Relaxed structures from a DFT study of an adlayer of OH on Ni(111)

They can include metastable forms and reference structures, such as a clean host or a free molecule. Learned potentials proposed many of the starting structures, and made any amorphous part.

A slab (H8Ni64O8, net moment 43 μB), relaxed in rev-vdW-DF2 with the first 32 atoms held:
80
Lattice="9.8909 0 0 -4.9455 8.5658 0 0 0 22.5" pbc="T T F"
Ni 0 0 6
Ni 2.473 0 6
Ni 4.946 0 6
Ni 7.418 0 6
Ni -1.236 2.141 6
Ni 1.236 2.141 6
Ni 3.709 2.141 6
Ni 6.182 2.141 6
Ni -2.473 4.283 6
Ni 0 4.283 6
Ni 2.473 4.283 6
Ni 4.946 4.283 6
Ni -3.709 6.424 6
Ni -1.236 6.424 6
Ni 1.236 6.424 6
Ni 3.709 6.424 6
Ni 0 1.428 8.019
Ni 2.473 1.428 8.019
Ni 4.946 1.428 8.019
Ni 7.418 1.428 8.019
Ni -1.236 3.569 8.019
Ni 1.236 3.569 8.019
Ni 3.709 3.569 8.019
Ni 6.182 3.569 8.019
Ni -2.473 5.71 8.019
Ni 0 5.71 8.019
Ni 2.473 5.71 8.019
Ni 4.946 5.71 8.019
Ni -3.709 7.852 8.019
Ni -1.236 7.852 8.019
Ni 1.236 7.852 8.019
Ni 3.709 7.852 8.019
Ni 1.221 0.71 10.004
Ni 3.725 0.726 10.031
Ni 6.201 0.689 10.021
Ni 8.64 0.713 10.043
Ni 2.468 2.864 10.043
Ni 4.956 2.862 10.002
Ni 7.423 2.852 10.005
Ni 6.19 5.009 9.994
Ni 4.948 7.121 10.009
Ni -2.452 7.157 10.022
Ni 0.008 2.865 10.059
Ni -1.213 4.993 10.086
Ni 1.242 4.963 10.089
Ni 3.7 4.985 10.098
Ni -0.008 7.129 10.071
Ni 2.467 7.132 10.059
Ni 2.486 0.07 12.005
Ni -1.228 2.142 12.026
Ni 1.224 2.077 12.021
Ni 6.193 2.116 11.962
Ni 3.752 2.181 11.988
Ni 5.027 4.329 12.023
Ni 7.384 4.267 11.973
Ni 1.195 6.409 12.021
Ni 3.757 6.383 12.036
Ni -3.663 6.472 12.004
Ni -0.024 8.556 12.045
Ni 4.948 8.55 11.97
Ni -1.281 6.481 12.127
Ni 2.458 8.564 12.183
Ni -0.053 4.238 12.271
Ni 2.556 4.243 12.303
O 6.048 0.806 13.425
O 3.838 7.792 13.393
O 1.247 5.134 13.47
O 1.765 0.953 13.585
O 6.196 4.099 13.622
O -0.866 3.053 13.674
O 3.422 3.056 13.706
O -2.55 6.528 13.655
H 2.41 1.57 14.011
H -1.718 3.392 14.028
H 6.393 4.985 14.016
H 4.269 3.408 14.06
H -2.626 7.424 14.051
H 4.026 7.939 14.338
H 6.014 0.96 14.386
H 1.179 5.014 14.435

A slab (H8Ni64O8, net moment 42.3 μB), relaxed in rev-vdW-DF2 with the first 32 atoms held:
80
Lattice="9.8909 0 0 -4.9455 8.5658 0 0 0 22.5" pbc="T T F"
Ni 0 0 6
Ni 2.473 0 6
Ni 4.946 0 6
Ni 7.418 0 6
Ni -1.236 2.141 6
Ni 1.236 2.141 6
Ni 3.709 2.141 6
Ni 6.182 2.141 6
Ni -2.473 4.283 6
Ni 0 4.283 6
Ni 2.473 4.283 6
Ni 4.946 4.283 6
Ni -3.709 6.424 6
Ni -1.236 6.424 6
Ni 1.236 6.424 6
Ni 3.709 6.424 6
Ni 0 1.428 8.019
Ni 2.473 1.428 8.019
Ni 4.946 1.428 8.019
Ni 7.418 1.428 8.019
Ni -1.236 3.569 8.019
Ni 1.236 3.569 8.019
Ni 3.709 3.569 8.019
Ni 6.182 3.569 8.019
Ni -2.473 5.71 8.019
Ni 0 5.71 8.019
Ni 2.473 5.71 8.019
Ni 4.946 5.71 8.019
Ni -3.709 7.852 8.019
Ni -1.236 7.852 8.019
Ni 1.236 7.852 8.019
Ni 3.709 7.852 8.019
Ni 1.229 0.706 10.04
Ni 6.152 0.721 10.033
Ni 8.646 0.697 10.006
Ni 7.457 2.843 10.004
Ni 4.959 2.867 10.016
Ni -1.228 5.003 10.043
Ni 1.239 5.001 10.042
Ni 3.716 4.989 10.009
Ni 6.211 5.003 10.021
Ni 2.47 7.134 9.98
Ni 3.704 0.705 10.09
Ni 0.039 2.869 10.058
Ni 2.49 2.867 10.059
Ni -2.476 7.141 10.107
Ni 4.954 7.129 10.065
Ni -0.026 7.171 10.058
Ni 1.215 6.432 11.949
Ni -1.146 2.081 12.001
Ni 3.77 2.224 12.021
Ni 6.266 2.166 11.98
Ni -2.416 4.183 12.025
Ni 4.99 4.311 11.995
Ni 3.662 6.397 12.006
Ni 2.447 8.549 11.959
Ni 1.308 2.168 12.066
Ni 0.025 4.27 12.088
Ni 2.499 4.285 12.102
Ni -1.273 6.402 12.105
Ni 6.183 6.386 12.135
Ni -2.571 8.515 12.108
Ni 4.85 8.494 12.052
Ni 4.846 0.08 12.297
O 1.343 7.795 13.366
O 9.067 0.986 13.579
O 1.806 1.076 13.598
O 6.889 3.004 13.646
O -0.614 5.317 13.585
O 5.554 5.314 13.616
O 2.905 5.456 13.573
O 4.371 1.462 13.689
H 0.046 1.157 14.021
H 2.651 1.343 14.04
H 7.64 2.503 14.034
H 6.232 4.739 14.042
H 3.753 5.209 14.02
H 5.154 1.924 14.064
H 0.11 5.726 14.099
H 1.744 7.729 14.253

A slab (H8Ni64O8, net moment 42.7 μB), relaxed in rev-vdW-DF2 with the first 32 atoms held:
80
Lattice="9.8909 0 0 -4.9455 8.5658 0 0 0 22.5" pbc="T T F"
Ni 0 0 6
Ni 2.473 0 6
Ni 4.946 0 6
Ni 7.418 0 6
Ni -1.236 2.141 6
Ni 1.236 2.141 6
Ni 3.709 2.141 6
Ni 6.182 2.141 6
Ni -2.473 4.283 6
Ni 0 4.283 6
Ni 2.473 4.283 6
Ni 4.946 4.283 6
Ni -3.709 6.424 6
Ni -1.236 6.424 6
Ni 1.236 6.424 6
Ni 3.709 6.424 6
Ni 0 1.428 8.019
Ni 2.473 1.428 8.019
Ni 4.946 1.428 8.019
Ni 7.418 1.428 8.019
Ni -1.236 3.569 8.019
Ni 1.236 3.569 8.019
Ni 3.709 3.569 8.019
Ni 6.182 3.569 8.019
Ni -2.473 5.71 8.019
Ni 0 5.71 8.019
Ni 2.473 5.71 8.019
Ni 4.946 5.71 8.019
Ni -3.709 7.852 8.019
Ni -1.236 7.852 8.019
Ni 1.236 7.852 8.019
Ni 3.709 7.852 8.019
Ni 1.232 0.717 10.044
Ni 6.167 0.706 10.001
Ni 8.664 0.709 10.008
Ni 7.434 2.84 9.978
Ni -1.215 5.002 9.984
Ni 6.166 4.986 10.008
Ni 0.005 7.144 10.046
Ni 2.47 7.141 10.014
Ni 4.964 7.13 9.998
Ni 3.704 0.736 10.059
Ni 0.024 2.845 10.09
Ni 2.491 2.872 10.141
Ni 4.945 2.872 10.083
Ni 1.254 4.977 10.067
Ni 3.709 4.986 10.09
Ni -2.449 7.154 10.051
Ni -2.449 4.24 11.883
Ni 6.224 2.152 11.976
Ni -3.645 6.396 11.991
Ni 1.231 6.466 12.017
Ni 3.729 6.476 11.978
Ni 4.92 8.501 12.028
Ni 2.429 8.553 11.983
Ni -1.192 2.128 12.051
Ni 1.204 2.094 12.127
Ni -0.068 4.239 12.062
Ni -1.232 6.401 12.061
Ni -2.531 8.532 12.066
Ni -0.032 8.504 12.06
Ni 3.786 2.06 12.166
Ni 5.083 4.332 12.219
Ni 2.364 4.365 12.254
O 7.406 1.407 13.331
O 3.72 3.579 13.374
O -0.913 5.212 13.565
O 4.223 7.483 13.604
O 4.563 0.895 13.661
O 1.793 1.001 13.658
O 6.009 5.468 13.689
O 1.728 5.684 13.703
H 4.923 6.892 13.982
H 1.025 0.587 14.102
H 3.727 0.622 14.102
H -2.997 5.249 14.055
H -0.103 5.484 14.065
H 2.472 6.195 14.088
H 7.143 1.296 14.262
H 3.767 3.514 14.345

A slab (H10Ni64O10, net moment 43.6 μB), relaxed in rev-vdW-DF2 with the first 32 atoms held:
84
Lattice="9.8909 0 0 -4.9455 8.5658 0 0 0 22.5" pbc="T T F"
Ni 0 0 6
Ni 2.473 0 6
Ni 4.946 0 6
Ni 7.418 0 6
Ni -1.236 2.141 6
Ni 1.236 2.141 6
Ni 3.709 2.141 6
Ni 6.182 2.141 6
Ni -2.473 4.283 6
Ni 0 4.283 6
Ni 2.473 4.283 6
Ni 4.946 4.283 6
Ni -3.709 6.424 6
Ni -1.236 6.424 6
Ni 1.236 6.424 6
Ni 3.709 6.424 6
Ni 0 1.428 8.019
Ni 2.473 1.428 8.019
Ni 4.946 1.428 8.019
Ni 7.418 1.428 8.019
Ni -1.236 3.569 8.019
Ni 1.236 3.569 8.019
Ni 3.709 3.569 8.019
Ni 6.182 3.569 8.019
Ni -2.473 5.71 8.019
Ni 0 5.71 8.019
Ni 2.473 5.71 8.019
Ni 4.946 5.71 8.019
Ni -3.709 7.852 8.019
Ni -1.236 7.852 8.019
Ni 1.236 7.852 8.019
Ni 3.709 7.852 8.019
Ni 3.72 0.705 10.024
Ni 6.204 0.697 10.04
Ni 2.467 2.819 10.029
Ni 7.418 2.841 10.03
Ni 4.948 2.863 9.994
Ni -1.24 4.989 9.999
Ni 1.244 4.991 10
Ni 3.717 5.021 10.018
Ni 6.203 5.013 10.008
Ni 0.006 7.115 10.019
Ni -2.474 7.169 10.009
Ni 1.221 0.722 10.101
Ni 8.643 0.702 10.099
Ni 0.001 2.841 10.069
Ni 2.487 7.12 10.124
Ni 4.94 7.157 10.096
Ni 2.511 4.253 11.934
Ni 4.998 4.298 11.939
Ni 3.769 2.138 12
Ni 6.124 2.164 12.021
Ni 7.419 4.246 12.028
Ni -0.019 4.317 11.984
Ni -1.288 6.435 11.982
Ni -3.637 6.465 12.006
Ni -0.011 8.497 11.979
Ni 2.53 0.063 12.079
Ni 8.594 2.171 12.084
Ni 1.209 6.335 12.077
Ni 7.306 0.016 12.193
Ni 0.048 0.07 12.17
Ni 1.276 2.223 12.235
Ni 3.74 6.261 12.229
O 3.689 7.791 13.344
O 0.359 1.29 13.646
O 4.901 2.189 13.606
O 7.887 3.181 13.58
O 2.201 3.366 13.563
O 0.442 5.326 13.614
O -2.46 6.25 13.558
O 0.99 8.357 13.605
O 4.653 5.068 13.656
O 2.631 0.185 14.012
H 5.736 0.666 14.027
H 4.799 3.08 14.017
H 1.55 3.942 14.034
H 5.472 5.477 14.019
H -2.374 7.17 13.987
H 1.206 0.923 14.082
H -1.28 3.548 14.127
H -0.281 5.816 14.057
H 3.377 0.747 14.301
H 3.671 7.898 14.314

A slab (H10Ni64O10, net moment 44 μB), relaxed in rev-vdW-DF2 with the first 32 atoms held:
84
Lattice="9.8909 0 0 -4.9455 8.5658 0 0 0 22.5" pbc="T T F"
Ni 0 0 6
Ni 2.473 0 6
Ni 4.946 0 6
Ni 7.418 0 6
Ni -1.236 2.141 6
Ni 1.236 2.141 6
Ni 3.709 2.141 6
Ni 6.182 2.141 6
Ni -2.473 4.283 6
Ni 0 4.283 6
Ni 2.473 4.283 6
Ni 4.946 4.283 6
Ni -3.709 6.424 6
Ni -1.236 6.424 6
Ni 1.236 6.424 6
Ni 3.709 6.424 6
Ni 0 1.428 8.019
Ni 2.473 1.428 8.019
Ni 4.946 1.428 8.019
Ni 7.418 1.428 8.019
Ni -1.236 3.569 8.019
Ni 1.236 3.569 8.019
Ni 3.709 3.569 8.019
Ni 6.182 3.569 8.019
Ni -2.473 5.71 8.019
Ni 0 5.71 8.019
Ni 2.473 5.71 8.019
Ni 4.946 5.71 8.019
Ni -3.709 7.852 8.019
Ni -1.236 7.852 8.019
Ni 1.236 7.852 8.019
Ni 3.709 7.852 8.019
Ni 1.244 0.68 10.041
Ni 3.739 0.735 10.034
Ni 6.218 0.73 10.037
Ni 2.483 2.824 10.039
Ni 0.003 2.852 10.036
Ni 4.917 2.859 10.036
Ni 7.396 2.874 10.023
Ni -1.23 4.983 10.028
Ni 3.679 5.008 10.045
Ni 6.172 5.001 10.005
Ni -2.436 7.147 10.014
Ni 0.024 7.139 9.996
Ni 8.654 0.702 10.083
Ni 1.227 4.963 10.052
Ni 2.498 7.132 10.085
Ni 4.946 7.151 10.086
Ni 2.596 0.007 12.019
Ni 4.987 0.023 11.963
Ni 1.274 2.087 11.98
Ni 6.118 2.21 12.024
Ni 8.551 2.171 11.974
Ni 2.446 4.17 12.036
Ni 4.9 4.269 11.974
Ni 7.342 4.317 12.05
Ni 1.303 6.368 11.987
Ni -3.617 6.475 11.973
Ni -1.186 6.458 11.989
Ni 0.116 0.049 12.186
Ni 7.334 0.048 12.186
Ni -0.026 4.169 12.195
Ni 3.736 6.293 12.195
Ni 3.726 2.125 12.858
O 0.052 5.761 13.317
O 3.73 7.842 13.333
O -2.803 5.609 13.501
O -1.019 3.151 13.581
O 1.019 8.404 13.633
O 0.709 1.259 13.687
O 4.54 5.187 13.685
O 3.113 0.468 13.831
O 5.467 2.349 13.838
O 2.639 3.503 13.853
H -0.412 2.479 14
H 6.227 5.443 13.973
H 5.948 0.736 14.059
H 1.51 0.846 14.106
H 3.792 4.697 14.117
H 1.838 3.091 14.233
H 5.572 3.234 14.236
H -1.07 8.525 14.174
H -0.154 5.723 14.269
H 3.73 7.838 14.308

A slab (H10Ni64O10, net moment 43.6 μB), relaxed in rev-vdW-DF2 with the first 32 atoms held:
84
Lattice="9.8909 0 0 -4.9455 8.5658 0 0 0 22.5" pbc="T T F"
Ni 0 0 6
Ni 2.473 0 6
Ni 4.946 0 6
Ni 7.418 0 6
Ni -1.236 2.141 6
Ni 1.236 2.141 6
Ni 3.709 2.141 6
Ni 6.182 2.141 6
Ni -2.473 4.283 6
Ni 0 4.283 6
Ni 2.473 4.283 6
Ni 4.946 4.283 6
Ni -3.709 6.424 6
Ni -1.236 6.424 6
Ni 1.236 6.424 6
Ni 3.709 6.424 6
Ni 0 1.428 8.019
Ni 2.473 1.428 8.019
Ni 4.946 1.428 8.019
Ni 7.418 1.428 8.019
Ni -1.236 3.569 8.019
Ni 1.236 3.569 8.019
Ni 3.709 3.569 8.019
Ni 6.182 3.569 8.019
Ni -2.473 5.71 8.019
Ni 0 5.71 8.019
Ni 2.473 5.71 8.019
Ni 4.946 5.71 8.019
Ni -3.709 7.852 8.019
Ni -1.236 7.852 8.019
Ni 1.236 7.852 8.019
Ni 3.709 7.852 8.019
Ni 3.721 0.707 10.024
Ni 6.204 0.699 10.04
Ni 2.467 2.82 10.03
Ni 7.418 2.843 10.03
Ni 4.948 2.865 9.995
Ni -1.24 4.991 9.999
Ni 1.244 4.993 10
Ni 3.716 5.022 10.019
Ni 6.203 5.015 10.009
Ni 0.006 7.117 10.019
Ni -2.474 7.171 10.009
Ni 1.221 0.724 10.102
Ni 8.644 0.703 10.098
Ni 0.001 2.842 10.069
Ni 2.487 7.122 10.126
Ni 4.94 7.159 10.097
Ni 2.51 4.255 11.935
Ni 4.999 4.301 11.939
Ni 3.768 2.141 11.999
Ni 6.123 2.167 12.022
Ni 7.42 4.248 12.032
Ni -0.019 4.319 11.985
Ni -1.288 6.438 11.982
Ni -3.637 6.468 12.006
Ni -0.009 8.5 11.98
Ni 2.532 0.066 12.079
Ni 8.594 2.173 12.081
Ni 1.208 6.338 12.078
Ni 7.307 0.02 12.194
Ni 0.049 0.074 12.172
Ni 1.275 2.226 12.238
Ni 3.74 6.263 12.23
O 3.69 7.794 13.344
O 4.897 2.195 13.607
O 7.892 3.177 13.582
O 2.198 3.372 13.565
O 0.438 5.33 13.614
O -2.461 6.253 13.559
O 0.992 8.364 13.607
O 0.366 1.287 13.651
O 4.655 5.071 13.657
O 2.642 0.187 14.011
H 5.737 0.675 14.025
H 4.792 3.086 14.017
H 1.546 3.948 14.035
H 5.472 5.482 14.02
H -2.371 7.173 13.987
H 1.213 0.921 14.083
H -1.27 3.535 14.128
H -0.291 5.814 14.057
H 3.388 0.75 14.298
H 3.675 7.902 14.314

A slab (H10Ni64O10, net moment 44 μB), relaxed in rev-vdW-DF2 with the first 32 atoms held:
84
Lattice="9.8909 0 0 -4.9455 8.5658 0 0 0 22.5" pbc="T T F"
Ni 0 0 6
Ni 2.473 0 6
Ni 4.946 0 6
Ni 7.418 0 6
Ni -1.236 2.141 6
Ni 1.236 2.141 6
Ni 3.709 2.141 6
Ni 6.182 2.141 6
Ni -2.473 4.283 6
Ni 0 4.283 6
Ni 2.473 4.283 6
Ni 4.946 4.283 6
Ni -3.709 6.424 6
Ni -1.236 6.424 6
Ni 1.236 6.424 6
Ni 3.709 6.424 6
Ni 0 1.428 8.019
Ni 2.473 1.428 8.019
Ni 4.946 1.428 8.019
Ni 7.418 1.428 8.019
Ni -1.236 3.569 8.019
Ni 1.236 3.569 8.019
Ni 3.709 3.569 8.019
Ni 6.182 3.569 8.019
Ni -2.473 5.71 8.019
Ni 0 5.71 8.019
Ni 2.473 5.71 8.019
Ni 4.946 5.71 8.019
Ni -3.709 7.852 8.019
Ni -1.236 7.852 8.019
Ni 1.236 7.852 8.019
Ni 3.709 7.852 8.019
Ni 1.238 0.682 10.038
Ni 3.735 0.736 10.035
Ni 6.214 0.73 10.042
Ni -0.002 2.845 10.013
Ni 2.483 2.824 10.037
Ni 4.918 2.862 10.034
Ni -1.248 4.984 10.013
Ni 1.252 4.982 10.006
Ni 3.696 5.01 10.046
Ni 6.189 4.991 10.043
Ni -2.441 7.148 10.011
Ni 0.024 7.14 9.995
Ni 8.653 0.707 10.093
Ni 7.401 2.875 10.056
Ni 2.5 7.137 10.094
Ni 4.949 7.147 10.086
Ni 2.572 0.003 12.01
Ni 4.966 0.009 11.965
Ni 1.228 2.114 11.975
Ni 6.082 2.196 12.022
Ni 8.583 2.184 12.016
Ni 0.012 4.24 11.967
Ni 2.451 4.171 12.023
Ni 4.906 4.27 11.986
Ni -1.19 6.44 11.98
Ni 1.292 6.362 12
Ni -3.617 6.466 11.972
Ni 7.317 0.048 12.197
Ni 0.094 0.051 12.177
Ni 3.733 6.293 12.2
Ni 7.385 4.295 12.277
Ni 3.689 2.103 12.851
O 0.002 5.63 13.307
O 3.717 7.838 13.339
O 0.625 1.318 13.625
O -1.66 3.126 13.642
O -2.88 5.761 13.584
O 0.988 8.373 13.632
O 4.498 5.157 13.701
O 3.043 0.468 13.824
O 2.586 3.482 13.835
O 5.422 2.347 13.877
H 1.42 0.892 14.043
H 6.153 5.549 14.042
H 5.871 0.683 14.089
H 7.51 2.676 14.129
H 3.724 4.688 14.112
H 1.756 3.093 14.18
H 5.371 3.258 14.232
H -0.332 5.487 14.213
H -1.17 8.498 14.19
H 3.735 7.855 14.314

A slab (H12Ni64O12, net moment 44.9 μB), relaxed in rev-vdW-DF2 with the first 32 atoms held:
88
Lattice="9.8909 0 0 -4.9455 8.5658 0 0 0 22.5" pbc="T T F"
Ni 0 0 6
Ni 2.473 0 6
Ni 4.946 0 6
Ni 7.418 0 6
Ni -1.236 2.141 6
Ni 1.236 2.141 6
Ni 3.709 2.141 6
Ni 6.182 2.141 6
Ni -2.473 4.283 6
Ni 0 4.283 6
Ni 2.473 4.283 6
Ni 4.946 4.283 6
Ni -3.709 6.424 6
Ni -1.236 6.424 6
Ni 1.236 6.424 6
Ni 3.709 6.424 6
Ni 0 1.428 8.019
Ni 2.473 1.428 8.019
Ni 4.946 1.428 8.019
Ni 7.418 1.428 8.019
Ni -1.236 3.569 8.019
Ni 1.236 3.569 8.019
Ni 3.709 3.569 8.019
Ni 6.182 3.569 8.019
Ni -2.473 5.71 8.019
Ni 0 5.71 8.019
Ni 2.473 5.71 8.019
Ni 4.946 5.71 8.019
Ni -3.709 7.852 8.019
Ni -1.236 7.852 8.019
Ni 1.236 7.852 8.019
Ni 3.709 7.852 8.019
Ni 6.172 0.72 10.048
Ni -0.006 2.838 10.044
Ni 2.479 2.837 10.041
Ni -1.209 5.01 10.013
Ni 1.261 4.987 9.985
Ni 3.743 5.015 10.002
Ni 6.206 4.992 9.985
Ni -0.006 7.133 10.026
Ni 1.21 0.709 10.061
Ni 3.679 0.717 10.056
Ni 8.639 0.711 10.058
Ni 4.934 2.829 10.066
Ni 7.404 2.85 10.053
Ni -2.472 7.135 10.066
Ni 2.476 7.134 10.069
Ni 4.935 7.146 10.068
Ni 2.598 4.303 11.932
Ni -2.344 4.34 11.977
Ni 0.103 4.282 11.972
Ni 5.048 4.281 11.956
Ni 1.219 6.376 12.024
Ni 6.171 6.361 12.026
Ni -0.031 8.549 11.975
Ni 1.325 2.224 12.076
Ni 8.582 2.21 12.064
Ni -2.562 8.524 12.068
Ni 2.376 8.526 12.062
Ni 4.898 8.478 12.128
Ni 3.721 2.161 12.229
Ni 6.172 2.173 12.182
Ni 3.674 6.427 12.241
Ni -1.248 6.492 12.234
O -0.01 1.501 13.231
O 0.731 5.167 13.549
O 2.411 2.458 13.628
O 7.47 2.531 13.589
O 3.174 5.101 13.579
O 5.69 5.111 13.568
O -1.752 5.225 13.606
O -0.362 7.662 13.6
O 4.956 1.945 13.673
O 4.507 7.46 13.714
H 2.346 1.541 14.049
H 7.361 1.615 14.017
H 2.266 5.194 13.99
H -2.655 5.296 14.024
H -0.111 5.378 14.029
H 4.871 5.408 14.034
H -1.206 8.006 14.045
O -2.714 8.475 13.99
O 2.255 8.564 13.971
H 3.658 7.86 14.101
H -0.035 1.599 14.203
H 4.964 2.779 14.19
H 1.365 8.247 14.246
H -3.519 7.998 14.284

A slab (H12Ni64O12, net moment 45.4 μB), relaxed in rev-vdW-DF2 with the first 32 atoms held:
88
Lattice="9.8909 0 0 -4.9455 8.5658 0 0 0 22.5" pbc="T T F"
Ni 0 0 6
Ni 2.473 0 6
Ni 4.946 0 6
Ni 7.418 0 6
Ni -1.236 2.141 6
Ni 1.236 2.141 6
Ni 3.709 2.141 6
Ni 6.182 2.141 6
Ni -2.473 4.283 6
Ni 0 4.283 6
Ni 2.473 4.283 6
Ni 4.946 4.283 6
Ni -3.709 6.424 6
Ni -1.236 6.424 6
Ni 1.236 6.424 6
Ni 3.709 6.424 6
Ni 0 1.428 8.019
Ni 2.473 1.428 8.019
Ni 4.946 1.428 8.019
Ni 7.418 1.428 8.019
Ni -1.236 3.569 8.019
Ni 1.236 3.569 8.019
Ni 3.709 3.569 8.019
Ni 6.182 3.569 8.019
Ni -2.473 5.71 8.019
Ni 0 5.71 8.019
Ni 2.473 5.71 8.019
Ni 4.946 5.71 8.019
Ni -3.709 7.852 8.019
Ni -1.236 7.852 8.019
Ni 1.236 7.852 8.019
Ni 3.709 7.852 8.019
Ni 1.223 0.695 9.988
Ni 8.649 0.727 10.033
Ni 2.483 2.84 10.001
Ni 0.005 2.877 10.027
Ni 1.231 5.01 10.033
Ni 3.696 4.978 9.989
Ni 4.956 7.123 10
Ni 2.478 7.16 10.027
Ni 3.703 0.704 10.076
Ni 6.184 0.714 10.09
Ni 4.944 2.829 10.055
Ni 7.423 2.863 10.055
Ni -1.234 4.996 10.09
Ni 6.176 4.986 10.076
Ni -2.474 7.111 10.053
Ni 0.005 7.146 10.054
Ni 1.228 2.086 11.93
Ni 3.7 6.37 11.928
Ni 4.873 4.238 12.006
Ni 2.454 4.27 11.993
Ni -2.545 8.521 12.001
Ni 4.926 8.553 11.994
Ni 4.93 0.005 12.137
Ni -1.145 2.166 12.052
Ni 6.246 2.204 12.121
Ni 0.101 4.265 12.149
Ni 7.404 4.288 12.138
Ni 1.327 6.449 12.051
Ni -1.173 6.486 12.12
Ni 2.572 8.548 12.147
Ni 3.699 2.097 12.172
Ni 6.174 6.38 12.168
O 6.213 0.753 13.355
O 2.262 1.582 13.437
O -1.203 5.037 13.356
O 4.737 5.862 13.432
O 4.147 3.306 13.582
O 1.398 4.027 13.608
O -3.275 7.592 13.576
O 3.867 8.307 13.608
O 6.667 3.366 13.691
O -0.754 7.651 13.69
H 8.895 0.669 14.026
O -0.964 2.225 14.001
H 2.332 2.4 13.994
H 5.044 3.256 14.015
H 1.48 4.955 14.025
O 1.507 6.51 14.001
H 4.808 6.678 13.992
H -2.378 7.545 14.011
H 7.516 2.961 14.07
H 0.095 7.247 14.07
H 6.147 0.801 14.327
H -0.134 2.673 14.26
H -1.267 5.087 14.328
H 2.337 6.96 14.259

A slab (H12Ni64O12, net moment 43.9 μB), relaxed in rev-vdW-DF2 with the first 32 atoms held:
88
Lattice="9.8909 0 0 -4.9455 8.5658 0 0 0 22.5" pbc="T T F"
Ni 0 0 6
Ni 2.473 0 6
Ni 4.946 0 6
Ni 7.418 0 6
Ni -1.236 2.141 6
Ni 1.236 2.141 6
Ni 3.709 2.141 6
Ni 6.182 2.141 6
Ni -2.473 4.283 6
Ni 0 4.283 6
Ni 2.473 4.283 6
Ni 4.946 4.283 6
Ni -3.709 6.424 6
Ni -1.236 6.424 6
Ni 1.236 6.424 6
Ni 3.709 6.424 6
Ni 0 1.428 8.019
Ni 2.473 1.428 8.019
Ni 4.946 1.428 8.019
Ni 7.418 1.428 8.019
Ni -1.236 3.569 8.019
Ni 1.236 3.569 8.019
Ni 3.709 3.569 8.019
Ni 6.182 3.569 8.019
Ni -2.473 5.71 8.019
Ni 0 5.71 8.019
Ni 2.473 5.71 8.019
Ni 4.946 5.71 8.019
Ni -3.709 7.852 8.019
Ni -1.236 7.852 8.019
Ni 1.236 7.852 8.019
Ni 3.709 7.852 8.019
Ni 1.256 0.685 9.994
Ni 3.713 0.693 10.018
Ni 8.637 0.717 10.042
Ni -0.012 2.837 10.012
Ni 2.47 2.868 10.026
Ni 4.956 2.87 10.05
Ni 1.253 4.972 10.015
Ni 6.166 4.973 10.034
Ni -2.437 7.125 10.04
Ni 2.486 7.138 10.023
Ni 4.931 7.141 10.017
Ni 6.165 0.719 10.067
Ni 7.418 2.854 10.069
Ni -1.218 4.999 10.059
Ni 3.7 4.978 10.095
Ni 0.001 7.128 10.064
Ni 1.288 2.092 11.934
Ni 3.649 2.145 11.919
Ni -3.675 6.47 11.921
Ni 0.088 4.22 12
Ni -2.456 4.322 12.018
Ni 1.29 6.369 11.954
Ni -4.938 8.555 11.994
Ni 6.209 2.217 12.138
Ni 8.631 2.153 12.132
Ni 3.733 6.469 12.14
Ni -2.493 8.533 12.086
Ni -0.014 8.472 12.091
Ni 2.466 8.553 12.054
Ni 4.89 4.285 12.288
Ni -1.153 6.346 12.282
Ni 2.382 4.106 12.925
O 0.122 1.467 13.342
O 4.836 1.511 13.279
O 5.137 5.92 13.261
O 2.413 5.959 13.342
O 7.435 2.45 13.628
O -1.987 5.215 13.632
O -0.221 7.369 13.693
O 0.62 3.939 13.836
O -2.438 8.509 13.938
H 4.568 2.14 14.016
H 0.207 2.196 14.019
O 3.958 3.701 14.011
H 7.415 1.614 14.149
H -2.757 5.645 14.059
H -1.076 7.793 14.085
H 2.507 7.402 14.221
H 1.221 8.21 14.244
O 2.213 8.359 14.202
H 0.391 4.748 14.339
H -3.264 8.323 14.45
H 4.098 4.463 14.609
H 5.027 6.962 14.726
O 5.217 7.617 15.439
H 4.472 8.242 15.416
